Relaxed structures: Fm-3m HoN(100) on Pm-3m SrZrO3(110)

6 cells of HoN(100) on 3 of SrZrO3(110), with [011] along [1-11]; the film is strained by +4.7% and −1.3% in the plane and −0.5% along its normal. The learned potential PET-MAD placed the film on the substrate, for up to three pairs of terminations. DFT then relaxed up to 6 Å on each side of the interface, with the rest of the substrate held and the rest of the film rigid, and the same atoms of each slab alone.

The interface (60 Ho, 60 N, 63 O, 21 Sr and 21 Zr atoms), relaxed in r2SCAN+rVV10:
225
Lattice="4.1398 5.8546 0 -8.2797 5.8546 0 0 0 56" pbc="T T F"
O -6.205 4.827 6.503
O -2.065 4.827 6.503
O 2.075 4.827 6.503
O 0.002 2.68 7.212
O -4.138 8.534 7.212
O 0.002 8.535 7.212
Sr 0.002 0.119 7.36
Zr -2.068 3.133 7.415
Zr 2.072 3.133 7.415
Sr -4.138 5.974 7.36
Sr 0.002 5.974 7.36
Zr -2.068 8.988 7.415
O -6.208 7.019 8.574
O -2.068 7.019 8.574
O 2.071 7.019 8.574
O -2.071 4.005 9.175
O 2.069 4.005 9.175
O -2.071 9.86 9.175
O -4.139 5.761 10.293
O 0 5.761 10.293
Zr -6.21 5.888 10.252
Zr -2.07 5.888 10.252
Zr 2.07 5.888 10.252
O -4.139 11.615 10.293
Sr -4.14 3.079 10.458
Sr 0 3.079 10.458
Sr -4.14 8.934 10.458
O -2.07 1.464 11.768
O -6.21 4.391 11.768
O -2.07 4.391 11.768
O 2.07 4.391 11.768
O -6.21 7.318 11.768
O -2.07 7.318 11.768
Sr 0 0 13.232
O -4.14 2.927 13.232
Zr -2.07 2.927 13.232
O 0 2.927 13.232
Zr 2.07 2.927 13.232
Sr -4.14 5.855 13.232
Sr 0 5.855 13.232
O -4.14 8.782 13.232
Zr -2.07 8.782 13.232
O -2.07 1.464 14.695
O -6.21 4.391 14.695
O -2.07 4.391 14.695
O 2.07 4.391 14.695
O -6.21 7.318 14.695
O -2.07 7.318 14.695
O 0 0 16.159
Sr -4.14 2.927 16.159
Sr 0 2.927 16.159
Zr -6.21 5.855 16.159
O -4.14 5.855 16.159
Zr -2.07 5.855 16.159
O 0 5.855 16.159
Zr 2.07 5.855 16.159
Sr -4.14 8.782 16.159
O -2.07 1.464 17.623
O -6.21 4.391 17.623
O -2.07 4.391 17.623
O 2.07 4.391 17.623
O -6.21 7.318 17.623
O -2.07 7.318 17.623
Sr 0 0 19.087
O -4.14 2.927 19.087
Zr -2.07 2.927 19.087
O 0 2.927 19.087
Zr 2.07 2.927 19.087
Sr -4.14 5.855 19.087
Sr 0 5.855 19.087
O -4.14 8.782 19.087
Zr -2.07 8.782 19.087
O -2.07 1.464 20.55
O -6.21 4.391 20.55
O -2.07 4.391 20.55
O 2.07 4.391 20.55
O -6.21 7.318 20.55
O -2.07 7.318 20.55
Sr -3.996 2.874 21.838
O -4.139 6.046 21.949
Zr -2.084 5.841 22.02
Zr -6.215 5.851 22.002
O -0.008 6.015 22.025
Sr -4.37 8.765 21.957
Sr -0.122 2.974 22.055
Zr 2.053 5.844 22.107
O -4.134 11.498 22.189
O -5.671 4.133 23.212
O -2.081 4.134 23.257
O 1.748 4.149 23.265
O -1.942 1.467 23.59
O -6.226 7.178 23.634
O -2.129 7.07 23.702
Sr -4.209 5.943 24.596
O -4.157 8.748 24.658
Zr -2.062 8.878 24.726
Sr -0.22 5.709 24.835
Sr 0.188 0.423 24.873
Zr -2.207 2.903 25.212
Zr 2.208 3.4 25.158
O 0.062 2.978 25.39
O -0.14 8.258 25.371
O 2.21 5.334 25.583
O -2.375 4.799 25.679
O -6.466 4.694 25.783
N -2.168 2.447 27.447
N -5.744 9.16 27.486
Ho 0.146 2.922 27.716
Ho 2.186 5.896 27.696
N -2.836 7.5 27.741
Ho -0.445 7.981 27.714
Ho -3.26 9.847 27.689
Ho -2.536 5.116 27.79
N -0.116 5.569 27.811
N -7.768 6.447 27.83
Ho -5.388 6.808 27.86
N -4.799 4.555 27.964
N 0.182 3.006 30.114
Ho -0.145 5.46 30.114
N 2.279 5.896 30.128
Ho -7.794 6.392 30.126
N -5.313 6.946 30.108
Ho -2.887 7.454 30.128
N -0.452 7.923 30.137
Ho -5.694 9.346 30.139
N -3.285 9.822 30.113
Ho -2.215 2.557 30.16
Ho -4.963 4.455 30.158
N -2.503 4.935 30.183
N -2.214 2.528 32.53
Ho 0.201 3.015 32.53
N -4.974 4.479 32.53
Ho -2.559 4.967 32.53
N -0.144 5.455 32.53
Ho 2.271 5.943 32.53
N -7.733 6.431 32.53
Ho -5.319 6.919 32.53
N -2.904 7.406 32.53
Ho -0.489 7.894 32.53
N -5.664 9.358 32.53
Ho -3.249 9.846 32.53
Ho -2.214 2.528 34.939
N 0.201 3.015 34.939
Ho -4.974 4.479 34.939
N -2.559 4.967 34.939
Ho -0.144 5.455 34.939
N 2.271 5.943 34.939
Ho -7.733 6.431 34.939
N -5.319 6.919 34.939
Ho -2.904 7.406 34.939
N -0.489 7.894 34.939
Ho -5.664 9.358 34.939
N -3.249 9.846 34.939
N -2.214 2.528 37.348
Ho 0.201 3.015 37.348
N -4.974 4.479 37.348
Ho -2.559 4.967 37.348
N -0.144 5.455 37.348
Ho 2.271 5.943 37.348
N -7.733 6.431 37.348
Ho -5.319 6.919 37.348
N -2.904 7.406 37.348
Ho -0.489 7.894 37.348
N -5.664 9.358 37.348
Ho -3.249 9.846 37.348
Ho -2.214 2.528 39.757
N 0.201 3.015 39.757
Ho -4.974 4.479 39.757
N -2.559 4.967 39.757
Ho -0.144 5.455 39.757
N 2.271 5.943 39.757
Ho -7.733 6.431 39.757
N -5.319 6.919 39.757
Ho -2.904 7.406 39.757
N -0.489 7.894 39.757
Ho -5.664 9.358 39.757
N -3.249 9.846 39.757
N -2.214 2.528 42.166
Ho 0.201 3.015 42.166
N -4.974 4.479 42.166
Ho -2.559 4.967 42.166
N -0.144 5.455 42.166
Ho 2.271 5.943 42.166
N -7.733 6.431 42.166
Ho -5.319 6.919 42.166
N -2.904 7.406 42.166
Ho -0.489 7.894 42.166
N -5.664 9.358 42.166
Ho -3.249 9.846 42.166
Ho -2.214 2.528 44.574
N 0.201 3.015 44.574
Ho -4.974 4.479 44.574
N -2.559 4.967 44.574
Ho -0.144 5.455 44.574
N 2.271 5.943 44.574
Ho -7.733 6.431 44.574
N -5.319 6.919 44.574
Ho -2.904 7.406 44.574
N -0.489 7.894 44.574
Ho -5.664 9.358 44.574
N -3.249 9.846 44.574
N -2.217 2.528 47.04
Ho 0.204 3.015 47.022
N -4.977 4.48 47.04
Ho -2.556 4.967 47.022
N -0.147 5.456 47.04
Ho 2.274 5.942 47.022
N -7.737 6.431 47.04
Ho -5.315 6.918 47.022
N -2.907 7.407 47.04
Ho -0.486 7.894 47.022
N -5.667 9.359 47.04
Ho -3.246 9.846 47.022
Ho -2.214 2.525 49.387
N 0.199 3.014 49.353
Ho -4.974 4.477 49.387
N -2.561 4.965 49.353
Ho -0.144 5.452 49.387
N 2.269 5.941 49.353
Ho -7.734 6.428 49.387
N -5.321 6.917 49.353
Ho -2.904 7.404 49.387
N -0.491 7.893 49.353
Ho -5.664 9.356 49.387
N -3.251 9.844 49.353

The strained slab of Fm-3m HoN(100) alone (60 Ho and 60 N atoms), relaxed in r2SCAN+rVV10:
120
Lattice="4.1398 5.8546 0 -8.2797 5.8546 0 0 0 35.84" pbc="T T F"
N -2.203 2.539 7.202
Ho 0.213 3.026 7.166
N -4.963 4.49 7.202
Ho -2.547 4.978 7.166
N -0.133 5.466 7.202
Ho 2.283 5.953 7.166
N -7.723 6.442 7.202
Ho -5.307 6.929 7.166
N -2.893 7.418 7.202
Ho -0.477 7.905 7.166
N -5.654 9.369 7.202
Ho -3.237 9.857 7.166
Ho -2.202 2.538 9.497
N 0.212 3.027 9.477
Ho -4.962 4.489 9.497
N -2.548 4.978 9.477
Ho -0.132 5.465 9.497
N 2.282 5.954 9.477
Ho -7.722 6.441 9.497
N -5.307 6.93 9.477
Ho -2.892 7.417 9.497
N -0.478 7.906 9.477
Ho -5.652 9.368 9.497
N -3.237 9.857 9.477
N -2.202 2.538 11.899
Ho 0.212 3.026 11.899
N -4.962 4.49 11.899
Ho -2.547 4.978 11.899
N -0.132 5.466 11.899
Ho 2.282 5.954 11.899
N -7.722 6.441 11.899
Ho -5.307 6.929 11.899
N -2.892 7.417 11.899
Ho -0.478 7.905 11.899
N -5.652 9.369 11.899
Ho -3.237 9.857 11.899
Ho -2.202 2.538 14.308
N 0.212 3.026 14.308
Ho -4.962 4.49 14.308
N -2.547 4.978 14.308
Ho -0.132 5.466 14.308
N 2.282 5.954 14.308
Ho -7.722 6.441 14.308
N -5.307 6.929 14.308
Ho -2.892 7.417 14.308
N -0.478 7.905 14.308
Ho -5.652 9.369 14.308
N -3.237 9.857 14.308
N -2.202 2.538 16.717
Ho 0.212 3.026 16.717
N -4.962 4.49 16.717
Ho -2.547 4.978 16.717
N -0.132 5.466 16.717
Ho 2.282 5.954 16.717
N -7.722 6.441 16.717
Ho -5.307 6.929 16.717
N -2.892 7.417 16.717
Ho -0.478 7.905 16.717
N -5.652 9.369 16.717
Ho -3.237 9.857 16.717
Ho -2.202 2.538 19.126
N 0.212 3.026 19.126
Ho -4.962 4.49 19.126
N -2.547 4.978 19.126
Ho -0.132 5.466 19.126
N 2.282 5.954 19.126
Ho -7.722 6.441 19.126
N -5.307 6.929 19.126
Ho -2.892 7.417 19.126
N -0.478 7.905 19.126
Ho -5.652 9.369 19.126
N -3.237 9.857 19.126
N -2.202 2.538 21.535
Ho 0.212 3.026 21.535
N -4.962 4.49 21.535
Ho -2.547 4.978 21.535
N -0.132 5.466 21.535
Ho 2.282 5.954 21.535
N -7.722 6.441 21.535
Ho -5.307 6.929 21.535
N -2.892 7.417 21.535
Ho -0.478 7.905 21.535
N -5.652 9.369 21.535
Ho -3.237 9.857 21.535
Ho -2.202 2.538 23.943
N 0.212 3.026 23.943
Ho -4.962 4.49 23.943
N -2.547 4.978 23.943
Ho -0.132 5.466 23.943
N 2.282 5.954 23.943
Ho -7.722 6.441 23.943
N -5.307 6.929 23.943
Ho -2.892 7.417 23.943
N -0.478 7.905 23.943
Ho -5.652 9.369 23.943
N -3.237 9.857 23.943
N -2.206 2.539 26.409
Ho 0.216 3.026 26.391
N -4.966 4.491 26.409
Ho -2.544 4.977 26.391
N -0.136 5.466 26.409
Ho 2.285 5.953 26.391
N -7.726 6.442 26.409
Ho -5.304 6.929 26.391
N -2.896 7.418 26.409
Ho -0.474 7.905 26.391
N -5.656 9.369 26.409
Ho -3.234 9.856 26.391
N 0.21 3.025 28.722
N -2.55 4.976 28.722
N 2.28 5.952 28.722
N -5.31 6.928 28.722
N -0.48 7.904 28.722
N -3.24 9.855 28.722
Ho -2.203 2.536 28.756
Ho -4.962 4.487 28.756
Ho -0.133 5.463 28.756
Ho -7.722 6.439 28.756
Ho -2.893 7.415 28.756
Ho -5.652 9.366 28.756
